Relaxed structures from a DFT study of interstitial H in amorphous In-Ga-Zn oxide (In:Ga:Zn = 1:2:1)

They can include metastable forms and reference structures, such as a clean host or a free molecule. Learned potentials proposed many of the starting structures, and made any amorphous part.

A periodic cell (Ga36HIn18O99Zn18, charge +1), relaxed in HSE06:
172
Lattice="13.0268 0 0 0 13.0268 0 0 0 13.0268" pbc="T T T"
O 12.848 3.859 0.149
Ga 3.343 8.22 0.08
O 8.485 12.942 0.145
Ga 1.432 2.946 0.336
Ga 10.404 8.158 0.259
O 8.223 5.365 0.503
O 7.001 2.555 0.612
O 4.827 9.12 0.562
O 10.224 10.004 0.576
Ga 8.606 1.593 0.724
O 12.372 8.496 0.795
Ga 12.008 10.367 0.763
O 0.336 11.69 0.922
Ga 11.322 3.129 0.954
Ga 0.027 0.503 1.082
Zn 8.786 11.267 1.061
O 1.653 1.406 1.331
Ga 1.408 5.997 1.259
O 4.245 2.416 1.447
O 2.272 4.354 1.365
O 2.883 7.119 1.587
O 7.325 9.935 1.571
O 11.711 1.568 1.83
O 9.687 7.362 1.81
Ga 9.218 5.569 1.998
O 10.738 4.539 2.078
Ga 3.832 4.063 2.305
Zn 5.625 8.934 2.312
O 5.607 4.553 2.359
Ga 8.378 8.604 2.435
In 3.32 0.616 2.474
O 6.915 7.484 2.532
O 8.481 1.692 2.58
In 6.386 2.341 2.623
O 0.349 6.277 2.7
Zn 12.664 8.204 2.794
O 12.008 10.258 2.756
O 9.538 11.884 2.827
O 2.955 11.661 2.868
O 5.416 0.442 2.965
In 0.907 11.136 3.045
Ga 6.546 5.866 3.248
Ga 2.676 7.859 3.275
O 1.332 9.062 3.297
O 4.205 8.795 3.533
O 0.341 0.08 3.578
O 8.278 5.212 3.615
Ga 9.148 0.399 3.704
Zn 12.03 1.509 3.723
In 11.885 5.247 3.712
Ga 10.477 10.588 3.733
O 9.337 9.165 3.868
H 10.53 7.812 3.985
O 12.673 3.352 4.124
O 3.275 4.013 4.085
O 11.386 7.356 4.183
O 2.811 1.398 4.337
Zn 1.563 3.1 4.421
Ga 5.989 12.599 4.47
In 3.467 10.387 4.568
O 6.098 2.758 4.66
O 5.655 6.291 4.749
O 7.703 0.179 4.84
O 10.618 0.697 4.759
O 2.522 6.873 4.863
O 5.49 10.911 4.859
Zn 3.911 5.505 5.112
Zn 4.294 2.356 5.171
O 1.599 11.098 5.203
In 1.368 0.196 5.426
Ga 8.783 4.646 5.389
O 10.602 5.037 5.496
O 11.126 10.923 5.461
O 8.638 2.862 5.715
Ga 7.157 1.723 5.827
O 5.459 0.511 6.027
Ga 1.119 6.978 6.014
O 0.93 2.251 6.103
Zn 12.139 3.535 6.107
O 0.259 5.374 6.161
Zn 11.151 7.009 6.205
O 12.994 8.322 6.39
O 3.729 9.214 6.431
Ga 11.162 12.991 6.381
Ga 6.264 6.413 6.462
In 5.968 9.922 6.637
In 0.121 10.421 6.596
O 7.728 5.395 6.778
O 12.906 12.531 6.834
O 9.627 8.146 6.892
In 9.843 10.17 6.928
O 4.563 5.691 7.007
O 7.795 10.826 7.048
O 11.226 1.756 7.125
O 3.933 2.419 7.135
O 2.593 0.191 7.305
Zn 3.648 7.383 7.285
Zn 9.389 2.341 7.433
O 6.218 8.002 7.37
Ga 4.387 0.57 7.48
Ga 2.067 2.216 7.531
O 7.677 1.18 7.618
O 9.98 12.221 7.606
O 1.711 6.789 7.863
Ga 8.172 12.435 7.911
O 12.268 3.934 8.125
Ga 0.743 5.091 8.07
Ga 3.33 9.913 8.144
O 2.174 3.913 8.23
O 11.765 9.859 8.193
O 1.641 10.528 8.233
O 4.899 10.888 8.195
Zn 4.308 4.165 8.266
O 11.441 6.745 8.304
Zn 12.861 8.16 8.542
Ga 12.261 2.136 8.625
Ga 9.859 7.723 8.656
O 9.262 3.673 8.781
O 0.961 1.599 8.947
O 6.027 3.446 8.936
Zn 10.755 4.986 8.915
In 1.371 12.506 8.934
In 7.516 4.894 9.027
O 3.726 8.306 9.072
O 4.869 0.423 9.212
Zn 5.714 7.957 9.349
O 8.927 6.435 9.511
O 7.574 12.231 9.633
O 9.693 9.277 9.715
In 6.497 1.628 9.762
Zn 6.032 11.056 9.753
O 3.596 5.14 9.942
O 12.716 12.214 10.001
O 11.229 1.788 10.069
O 0.795 5.244 10.051
O 6.191 6.246 10.055
In 2.328 6.947 10.107
In 11.385 10.623 10.108
Zn 2.155 3.817 10.272
O 0.591 8.056 10.326
O 6.572 9.249 10.486
In 9.609 2.888 10.816
O 2.43 12.321 10.82
O 8.173 1.392 10.896
O 10.779 4.636 10.881
Ga 4.144 12.937 10.939
Ga 8.366 9.236 10.983
Ga 11.803 0.365 11.078
Ga 4.851 5.69 11.143
O 10.35 12.214 11.07
O 7.966 4.302 11.16
Ga 8.541 12.566 11.306
O 5.185 11.554 11.463
O 4.999 1.431 11.556
In 9.199 6.049 11.596
In 12.501 5.419 11.673
O 3.744 7.064 11.735
O 12.544 10.155 11.845
O 2.597 2.978 11.944
O 8.073 10.796 11.937
Zn 1.36 11.129 11.965
O 11.09 6.913 12.111
Ga 0.371 8.401 12.177
O 8.717 7.99 12.251
O 12.785 1.038 12.396
O 5.272 4.372 12.385
Ga 4.346 2.738 12.595
O 0.954 6.562 12.611
O 1.974 9.315 12.58
In 6.202 10.188 12.612
Ga 7.092 4.15 12.782
O 9.881 2.661 12.953

A periodic cell (Ga36HIn18O99Zn18, charge +1), relaxed in r2SCAN:
172
Lattice="13.0268 0 0 0 13.0268 0 0 0 13.0268" pbc="T T T"
Ga 3.386 8.264 0.03
O 12.852 3.845 0.134
O 8.489 12.962 0.132
Ga 1.43 2.909 0.292
Ga 10.386 8.147 0.329
O 8.185 5.419 0.522
O 7.013 2.562 0.583
O 4.84 9.169 0.592
O 10.22 10.008 0.584
Ga 8.627 1.615 0.709
O 12.389 8.523 0.72
Ga 12.005 10.388 0.72
Ga 11.311 3.152 0.94
O 0.356 11.676 0.933
Ga 0.03 0.498 1.15
Ga 1.467 6.004 1.129
Zn 8.798 11.288 1.057
O 2.303 4.352 1.276
O 1.655 1.419 1.355
O 4.271 2.414 1.426
O 2.936 7.121 1.504
O 7.355 9.969 1.625
O 11.679 1.586 1.818
Ga 9.189 5.617 2.016
O 9.724 7.419 1.963
O 10.684 4.537 2.069
Ga 3.837 4.077 2.259
O 5.608 4.575 2.304
Zn 5.669 9.007 2.339
In 3.356 0.604 2.433
O 0.29 6.271 2.46
O 8.507 1.73 2.567
In 6.395 2.36 2.598
O 6.934 7.532 2.617
Ga 8.397 8.661 2.593
Zn 12.662 8.179 2.738
O 12.004 10.175 2.743
O 2.976 11.643 2.825
O 9.654 11.956 2.76
O 5.455 0.429 2.922
In 0.913 11.109 3.023
Ga 6.491 5.89 3.241
Ga 2.72 7.857 3.187
O 1.351 9.041 3.244
O 0.311 0.082 3.491
O 4.238 8.771 3.53
O 8.211 5.195 3.595
In 11.918 5.233 3.618
Ga 9.176 0.428 3.681
Zn 12.016 1.531 3.707
Ga 10.501 10.619 3.712
O 3.273 4.018 4.043
O 12.694 3.356 4.084
O 9.206 9.372 4.053
O 2.828 1.403 4.297
Zn 1.579 3.1 4.364
Ga 6.024 12.571 4.42
O 12.04 7.18 4.53
O 6.105 2.763 4.641
In 3.468 10.373 4.55
O 5.543 6.255 4.727
O 2.382 6.843 4.716
O 7.735 0.159 4.815
O 10.625 0.75 4.77
O 5.519 10.879 4.788
Zn 4.292 2.406 5.124
Zn 3.768 5.538 5.124
O 1.611 11.138 5.163
Ga 8.686 4.601 5.343
In 1.375 0.22 5.369
O 10.513 4.995 5.414
Ga 0.693 7.028 5.449
O 11.193 10.964 5.426
O 8.615 2.824 5.698
Ga 7.133 1.688 5.817
O 5.495 0.466 5.997
O 0.945 2.27 6.066
Zn 12.226 3.55 6.088
O 0.359 5.347 6.165
Zn 11.007 6.739 6.166
Ga 11.187 0.037 6.393
Ga 6.141 6.423 6.441
O 3.764 9.206 6.414
O 0.454 8.469 6.523
In 5.955 9.922 6.6
In 0.146 10.487 6.609
O 7.664 5.427 6.723
In 9.837 10.248 6.814
O 12.929 12.591 6.819
H 8.386 8.012 6.925
O 4.444 5.792 7.016
O 9.365 8.149 6.967
O 7.803 10.833 7.038
O 11.249 1.805 7.144
O 3.983 2.43 7.078
Zn 3.284 7.396 7.233
O 2.602 0.226 7.272
O 6.49 8.023 7.301
Ga 4.409 0.569 7.44
Zn 9.395 2.35 7.409
Ga 2.11 2.233 7.483
O 7.664 1.192 7.629
O 9.983 12.272 7.582
Ga 8.172 12.448 7.916
Ga 0.804 5.114 8.033
O 12.284 3.983 8.093
O 1.666 6.768 8.131
O 11.405 6.803 8.112
O 11.641 9.793 8.085
Ga 3.34 9.925 8.138
O 2.229 3.928 8.178
O 4.907 10.933 8.155
Zn 4.295 4.213 8.26
O 1.663 10.59 8.268
Zn 0.032 8.093 8.415
Ga 12.293 2.194 8.648
O 9.256 3.707 8.729
Ga 9.971 7.799 8.756
O 6.023 3.494 8.886
Zn 10.762 5.013 8.858
O 1.014 1.679 8.957
In 7.525 4.944 8.979
O 3.737 8.321 9.031
In 1.417 12.572 8.95
O 4.857 0.459 9.19
Zn 5.677 7.986 9.283
O 8.988 6.474 9.5
O 7.587 12.202 9.633
In 6.499 1.674 9.728
Zn 6.03 11.046 9.726
O 9.73 9.3 9.793
O 12.665 12.295 9.865
O 3.592 5.073 9.991
O 6.197 6.281 9.99
In 11.42 10.648 10.034
O 11.276 1.839 10.101
O 0.779 5.118 10.085
Zn 2.141 3.718 10.234
In 2.269 6.876 10.195
O 0.456 8.024 10.314
O 6.581 9.246 10.456
In 9.609 2.917 10.779
O 10.779 4.672 10.797
O 8.192 1.402 10.851
O 2.427 12.395 10.855
Ga 4.161 12.975 10.926
Ga 8.356 9.239 11.016
Ga 11.812 0.373 11.082
O 7.948 4.323 11.147
Ga 4.879 5.698 11.104
O 10.361 12.219 11.063
Ga 8.551 12.581 11.291
O 5.172 11.555 11.426
O 5.062 1.445 11.545
In 9.187 6.039 11.609
In 12.498 5.407 11.675
O 3.81 7.113 11.689
O 12.579 10.25 11.807
O 2.607 2.889 11.911
O 8.081 10.81 11.958
Zn 1.382 11.204 12.008
Ga 0.392 8.466 12.127
O 8.733 7.994 12.279
O 12.837 0.968 12.415
O 5.274 4.396 12.379
O 11.028 6.731 12.367
O 1.035 6.598 12.481
O 2.009 9.357 12.524
Ga 4.362 2.749 12.569
In 6.205 10.234 12.624
Ga 7.087 4.176 12.79
O 9.882 2.697 12.917

A periodic cell (Ga36HIn18O99Zn18, charge +1), relaxed in HSE06:
172
Lattice="13.0268 0 0 0 13.0268 0 0 0 13.0268" pbc="T T T"
Ga 3.383 8.26 0.026
O 12.854 3.838 0.139
O 8.504 12.956 0.113
Ga 1.448 2.94 0.327
Ga 10.392 8.142 0.317
O 8.205 5.399 0.518
O 7.01 2.561 0.587
O 4.84 9.168 0.565
O 10.228 10.001 0.569
Ga 8.619 1.604 0.7
O 12.386 8.519 0.724
Ga 12.008 10.379 0.732
Ga 11.311 3.147 0.939
O 0.332 11.688 0.948
Ga 0.023 0.505 1.063
Ga 1.467 6.018 1.146
Zn 8.803 11.28 1.052
O 1.645 1.41 1.335
O 2.305 4.368 1.311
O 4.257 2.413 1.429
O 2.923 7.144 1.511
O 7.347 9.958 1.598
O 11.709 1.579 1.798
O 9.716 7.406 1.935
Ga 9.195 5.608 2.015
O 10.693 4.533 2.073
Ga 3.843 4.068 2.279
O 5.606 4.568 2.306
Zn 5.653 8.984 2.313
In 3.331 0.603 2.447
O 0.279 6.269 2.463
O 8.491 1.698 2.554
In 6.391 2.333 2.59
O 6.921 7.517 2.583
Ga 8.383 8.644 2.556
Zn 12.665 8.184 2.748
O 11.998 10.183 2.745
O 2.953 11.655 2.84
O 9.631 11.93 2.773
O 5.431 0.426 2.921
In 0.895 11.134 3.043
Ga 6.494 5.883 3.232
Ga 2.705 7.887 3.19
O 1.34 9.068 3.24
O 4.222 8.801 3.519
O 0.33 0.081 3.566
O 8.214 5.205 3.593
In 11.925 5.226 3.62
Ga 9.167 0.408 3.678
Zn 12.032 1.514 3.69
Ga 10.484 10.589 3.716
O 9.194 9.336 4.011
O 12.695 3.357 4.091
O 3.279 4.021 4.056
O 2.829 1.403 4.305
Zn 1.583 3.093 4.38
Ga 6.003 12.588 4.427
O 12.056 7.159 4.539
O 6.107 2.745 4.618
In 3.465 10.385 4.558
O 5.558 6.263 4.72
O 2.374 6.859 4.708
O 7.718 0.165 4.804
O 10.621 0.741 4.75
O 5.497 10.906 4.82
Zn 4.296 2.407 5.13
Zn 3.774 5.567 5.105
O 1.622 11.134 5.183
Ga 8.685 4.614 5.343
In 1.389 0.215 5.398
O 10.507 5.009 5.404
O 11.176 10.923 5.427
Ga 0.697 7.024 5.468
O 8.603 2.843 5.704
Ga 7.138 1.693 5.806
O 5.485 0.491 5.999
O 0.956 2.268 6.077
Zn 12.239 3.553 6.093
O 0.377 5.343 6.184
Zn 11.005 6.742 6.165
Ga 11.188 0.052 6.376
Ga 6.149 6.433 6.434
O 3.771 9.212 6.417
O 0.435 8.467 6.532
In 5.964 9.935 6.604
In 0.149 10.483 6.616
O 7.661 5.431 6.725
O 12.917 12.578 6.805
H 8.37 8.054 6.944
In 9.852 10.266 6.852
O 4.453 5.801 7.003
O 9.347 8.179 6.989
O 7.814 10.841 7.033
O 11.248 1.821 7.121
O 3.972 2.445 7.085
Zn 3.298 7.4 7.247
O 2.611 0.237 7.294
O 6.492 8.036 7.283
Ga 4.413 0.602 7.448
Zn 9.387 2.359 7.409
Ga 2.101 2.23 7.502
O 7.661 1.193 7.616
O 9.979 12.296 7.556
Ga 8.172 12.457 7.907
Ga 0.815 5.107 8.048
O 12.288 3.987 8.106
O 1.671 6.763 8.133
O 11.388 6.808 8.114
O 11.643 9.808 8.101
Ga 3.353 9.927 8.134
O 2.223 3.909 8.221
O 4.928 10.907 8.171
Zn 4.297 4.227 8.258
O 1.682 10.603 8.257
Zn 0.023 8.081 8.423
Ga 12.281 2.194 8.632
O 9.253 3.706 8.741
Ga 9.953 7.79 8.76
O 0.984 1.649 8.94
O 6.03 3.499 8.895
Zn 10.765 5.01 8.88
In 7.53 4.94 8.987
O 3.741 8.324 9.033
In 1.418 12.565 8.955
O 4.886 0.457 9.187
Zn 5.688 7.989 9.282
O 8.994 6.455 9.509
O 7.611 12.19 9.624
In 6.494 1.693 9.738
Zn 6.052 11.045 9.738
O 9.74 9.281 9.812
O 12.678 12.257 9.868
O 3.598 5.094 9.986
O 6.196 6.276 9.982
O 11.239 1.816 10.06
O 0.777 5.14 10.1
In 11.429 10.622 10.054
In 2.276 6.892 10.185
Zn 2.15 3.757 10.268
O 0.485 8.036 10.319
O 6.591 9.24 10.465
O 8.186 1.4 10.838
In 9.607 2.911 10.783
O 10.786 4.654 10.821
O 2.445 12.387 10.842
Ga 4.174 12.973 10.918
Ga 11.797 0.358 11.032
Ga 8.361 9.234 11.027
O 10.358 12.202 11.033
Ga 4.883 5.705 11.104
O 7.958 4.323 11.153
Ga 8.556 12.572 11.277
O 5.191 11.569 11.435
O 5.042 1.461 11.53
In 9.199 6.031 11.612
In 12.502 5.401 11.688
O 3.798 7.104 11.691
O 12.585 10.237 11.816
O 2.611 2.924 11.94
O 8.074 10.806 11.953
Zn 1.394 11.177 11.979
Ga 0.393 8.454 12.136
O 11.042 6.756 12.318
O 8.739 7.978 12.273
O 12.814 0.967 12.355
O 5.284 4.397 12.371
O 1.022 6.593 12.501
O 2.008 9.348 12.524
Ga 4.366 2.755 12.577
In 6.206 10.239 12.622
Ga 7.093 4.173 12.789
O 9.881 2.685 12.921

A periodic cell (Ga36HIn18O99Zn18, charge +1), relaxed in r2SCAN:
172
Lattice="13.0268 0 0 0 13.0268 0 0 0 13.0268" pbc="T T T"
Ga 1.264 2.701 0.143
Ga 3.312 8.258 0.055
O 8.524 12.944 0.141
O 12.807 3.849 0.156
Ga 10.377 8.11 0.351
O 8.154 5.396 0.502
O 7.015 2.556 0.609
O 4.785 9.171 0.575
Ga 8.613 1.603 0.721
O 10.188 9.959 0.725
O 12.342 8.477 0.819
Ga 11.98 10.351 0.786
Zn 8.731 11.185 0.839
O 0.298 11.679 0.922
Ga 11.288 3.127 0.966
Ga 1.459 5.907 1.134
O 2.298 4.271 1.178
Ga 0.043 0.478 1.333
O 1.669 1.408 1.413
O 4.278 2.384 1.439
O 2.897 7.092 1.523
O 7.322 9.954 1.592
O 11.607 1.551 1.871
Ga 9.136 5.559 2.015
O 9.684 7.354 1.955
O 10.638 4.496 2.097
Ga 3.773 4.055 2.235
O 5.554 4.556 2.329
Zn 5.612 8.986 2.311
In 3.363 0.605 2.459
O 0.309 6.179 2.493
O 6.872 7.501 2.547
Ga 8.353 8.598 2.512
O 8.489 1.733 2.585
In 6.352 2.39 2.613
Zn 12.684 8.096 2.752
O 11.98 10.256 2.792
O 2.982 11.643 2.866
O 5.457 0.439 2.965
In 0.933 11.089 3.022
O 9.331 11.844 3.01
Ga 2.689 7.843 3.201
O 1.319 9.032 3.214
Ga 6.439 5.883 3.251
H 8.528 11.344 3.254
O 0.29 0.08 3.444
O 4.201 8.78 3.527
O 8.157 5.175 3.597
In 11.867 5.234 3.637
Ga 9.123 0.563 3.811
Zn 12.013 1.562 3.756
Ga 10.529 10.474 3.849
O 3.231 4.031 4.036
O 9.111 9.362 3.967
O 12.652 3.359 4.117
O 2.809 1.4 4.322
Zn 1.548 3.136 4.401
O 12.037 7.186 4.507
Ga 5.974 12.599 4.486
In 3.472 10.368 4.595
O 6.071 2.788 4.669
O 5.518 6.295 4.74
O 10.654 0.665 4.765
O 2.354 6.879 4.758
O 5.521 10.887 4.83
O 7.694 0.191 4.89
Zn 4.252 2.434 5.145
Zn 3.74 5.553 5.121
O 1.584 11.137 5.166
In 1.365 0.215 5.381
Ga 8.665 4.621 5.359
O 10.477 5.075 5.424
Ga 0.653 7.004 5.5
O 11.15 10.93 5.522
O 8.62 2.816 5.664
Ga 7.081 1.739 5.868
O 5.464 0.502 6.037
O 0.915 2.25 6.072
Zn 12.21 3.606 6.105
Zn 10.829 6.951 6.088
O 0.414 5.29 6.154
O 3.723 9.217 6.433
Ga 11.173 13.015 6.433
Ga 6.12 6.436 6.464
O 0.328 8.444 6.55
In 5.992 9.898 6.631
O 7.6 5.377 6.736
In 0.178 10.474 6.665
O 9.538 8.18 6.876
O 12.926 12.586 6.853
O 4.405 5.772 7.009
In 9.856 10.204 7.021
O 7.803 10.869 7.033
O 3.947 2.444 7.099
O 11.209 1.772 7.152
Zn 3.274 7.396 7.245
O 2.591 0.228 7.296
Zn 9.377 2.37 7.403
O 6.288 8.003 7.394
Ga 4.387 0.596 7.482
Ga 2.072 2.223 7.499
O 7.649 1.223 7.653
O 9.987 12.276 7.66
Ga 8.159 12.473 7.908
Ga 0.78 5.119 8.048
O 12.27 3.96 8.092
O 1.633 6.775 8.125
O 2.186 3.906 8.215
O 11.395 6.752 8.177
Ga 3.353 9.926 8.164
O 11.767 9.907 8.211
O 4.922 10.92 8.171
Zn 4.256 4.225 8.266
O 1.686 10.613 8.287
Zn 12.95 8.072 8.468
Ga 12.262 2.18 8.639
Ga 9.858 7.737 8.636
O 9.245 3.706 8.738
O 5.992 3.504 8.883
Zn 10.758 5.014 8.857
O 0.965 1.632 8.955
In 7.491 4.951 8.992
In 1.428 12.566 8.995
O 3.688 8.321 9.068
O 4.892 0.453 9.21
Zn 5.627 7.959 9.32
O 8.893 6.492 9.522
O 7.642 12.173 9.636
O 9.687 9.31 9.681
Zn 6.054 11.068 9.716
In 6.482 1.72 9.769
O 3.562 5.088 10
O 0.749 5.12 10.093
O 6.171 6.275 10.067
In 11.418 10.658 10.125
O 11.324 1.82 10.151
Zn 2.126 3.741 10.249
In 2.241 6.905 10.186
O 12.883 12.193 10.261
O 0.443 8.027 10.352
O 6.557 9.237 10.483
In 9.611 2.903 10.778
O 10.745 4.665 10.802
O 8.187 1.395 10.862
Ga 8.364 9.212 10.948
O 2.485 12.376 10.87
Ga 4.195 12.977 10.952
O 7.925 4.286 11.142
Ga 4.829 5.7 11.146
O 10.426 12.282 11.133
Ga 11.91 0.432 11.209
Ga 8.58 12.588 11.272
O 5.257 11.594 11.436
O 5.059 1.473 11.562
In 9.158 6.034 11.604
In 12.471 5.393 11.679
O 3.754 7.112 11.716
O 2.552 2.796 11.863
O 12.451 10.125 11.9
O 8.106 10.789 11.92
Zn 1.277 11.194 11.922
Ga 0.345 8.41 12.182
O 8.739 8.013 12.265
O 5.227 4.374 12.398
O 11.011 6.725 12.358
O 0.987 6.579 12.523
O 12.919 1.129 12.56
Ga 4.285 2.743 12.587
O 1.935 9.361 12.556
In 6.181 10.147 12.554
Ga 7.049 4.15 12.772
O 9.883 2.654 12.919

A periodic cell (Ga36HIn18O99Zn18, charge +1), relaxed in HSE06:
172
Lattice="13.0268 0 0 0 13.0268 0 0 0 13.0268" pbc="T T T"
Ga 3.338 8.24 0.058
O 8.53 12.939 0.118
O 12.829 3.828 0.168
Ga 1.42 2.925 0.338
Ga 10.388 8.118 0.333
O 8.183 5.395 0.514
O 7 2.556 0.615
O 4.807 9.152 0.571
O 10.222 9.98 0.642
Ga 8.599 1.593 0.704
O 12.354 8.499 0.781
Ga 12.008 10.365 0.761
Zn 8.736 11.17 0.813
Ga 11.292 3.117 0.96
O 0.32 11.686 0.958
Ga 0.005 0.499 1.093
Ga 1.443 5.992 1.177
O 2.291 4.349 1.317
O 1.623 1.405 1.357
O 4.24 2.407 1.46
O 2.896 7.127 1.546
O 7.338 9.95 1.591
O 11.657 1.54 1.835
O 9.693 7.368 1.936
Ga 9.167 5.566 2.02
O 10.662 4.496 2.101
Ga 3.815 4.066 2.304
O 5.582 4.556 2.344
Zn 5.62 8.984 2.314
In 3.312 0.615 2.481
O 0.252 6.219 2.489
Ga 8.353 8.592 2.505
O 8.476 1.699 2.567
In 6.358 2.357 2.618
O 6.876 7.5 2.553
Zn 12.669 8.136 2.765
O 11.973 10.253 2.77
O 2.966 11.663 2.877
O 5.421 0.443 2.964
O 9.325 11.829 3.002
In 0.912 11.139 3.058
Ga 2.678 7.899 3.214
O 1.307 9.075 3.196
H 8.528 11.322 3.23
Ga 6.466 5.884 3.263
O 4.195 8.82 3.526
O 0.338 0.08 3.577
O 8.184 5.195 3.603
Zn 12.062 1.523 3.717
In 11.872 5.225 3.66
Ga 9.12 0.544 3.801
Ga 10.529 10.47 3.833
O 9.12 9.353 3.951
O 12.664 3.356 4.119
O 3.254 4.039 4.081
O 2.813 1.417 4.336
Zn 1.56 3.134 4.439
O 12.045 7.174 4.535
Ga 5.953 12.616 4.486
In 3.472 10.39 4.607
O 10.654 0.663 4.735
O 6.082 2.765 4.655
O 5.54 6.299 4.744
O 2.338 6.88 4.725
O 7.679 0.193 4.868
O 5.506 10.911 4.854
Zn 3.746 5.597 5.124
Zn 4.264 2.437 5.165
O 1.611 11.127 5.199
In 1.381 0.21 5.424
Ga 8.67 4.624 5.368
O 10.475 5.076 5.42
Ga 0.658 6.994 5.514
O 11.152 10.902 5.501
O 8.614 2.827 5.679
Ga 7.095 1.733 5.864
O 5.461 0.513 6.046
O 0.932 2.255 6.101
Zn 12.232 3.578 6.115
Zn 10.818 6.941 6.097
O 0.435 5.28 6.171
O 3.733 9.213 6.436
Ga 11.178 13.02 6.405
Ga 6.13 6.441 6.469
O 0.397 8.445 6.559
In 5.985 9.905 6.634
O 7.599 5.377 6.743
In 0.182 10.465 6.677
O 12.915 12.564 6.833
O 9.528 8.178 6.884
O 4.416 5.779 7.012
In 9.852 10.195 6.979
O 7.799 10.852 7.04
O 11.218 1.781 7.117
O 3.944 2.447 7.115
O 2.59 0.236 7.32
Zn 3.283 7.396 7.274
Zn 9.38 2.366 7.415
O 6.282 8.013 7.383
Ga 4.383 0.607 7.487
Ga 2.071 2.222 7.531
O 7.653 1.209 7.641
O 9.97 12.267 7.597
Ga 8.159 12.46 7.898
O 12.28 3.952 8.109
Ga 0.794 5.097 8.065
O 1.642 6.751 8.145
O 11.387 6.747 8.18
O 11.741 9.848 8.177
Ga 3.351 9.923 8.154
O 4.918 10.913 8.169
O 2.195 3.89 8.264
Zn 4.267 4.228 8.277
O 1.696 10.62 8.288
Zn 12.956 8.044 8.459
Ga 12.25 2.162 8.627
Ga 9.856 7.735 8.637
O 9.241 3.708 8.748
O 6.005 3.494 8.916
Zn 10.768 5.004 8.879
O 0.948 1.624 8.958
In 7.5 4.941 9.003
In 1.403 12.561 8.991
O 3.687 8.326 9.077
O 4.866 0.46 9.22
Zn 5.634 7.955 9.311
O 8.91 6.473 9.526
O 7.594 12.203 9.621
O 9.691 9.278 9.711
Zn 6.038 11.058 9.72
In 6.474 1.697 9.765
O 3.573 5.094 10.009
O 12.72 12.214 9.999
O 11.208 1.78 10.059
O 0.753 5.13 10.121
O 6.172 6.264 10.051
In 11.422 10.594 10.092
In 2.252 6.899 10.188
Zn 2.13 3.759 10.296
O 0.467 8.028 10.356
O 6.554 9.23 10.486
In 9.596 2.908 10.786
O 10.761 4.648 10.829
O 8.165 1.401 10.87
O 2.433 12.386 10.881
Ga 4.159 12.968 10.949
Ga 8.356 9.207 10.961
Ga 11.783 0.353 11.067
Ga 4.845 5.693 11.145
O 10.346 12.183 11.056
O 7.943 4.303 11.161
Ga 8.545 12.58 11.253
O 5.186 11.561 11.426
O 5.033 1.448 11.572
In 9.18 6.035 11.602
In 12.479 5.385 11.701
O 3.757 7.091 11.724
O 12.538 10.192 11.869
O 8.05 10.786 11.916
O 2.59 2.903 11.957
Zn 1.36 11.159 11.978
Ga 0.368 8.421 12.171
O 11.025 6.738 12.336
O 8.748 8.003 12.262
O 12.755 1.012 12.403
O 5.261 4.38 12.403
O 0.987 6.577 12.542
In 6.154 10.15 12.538
Ga 4.34 2.744 12.605
O 1.969 9.339 12.565
Ga 7.077 4.16 12.79
O 9.864 2.669 12.934
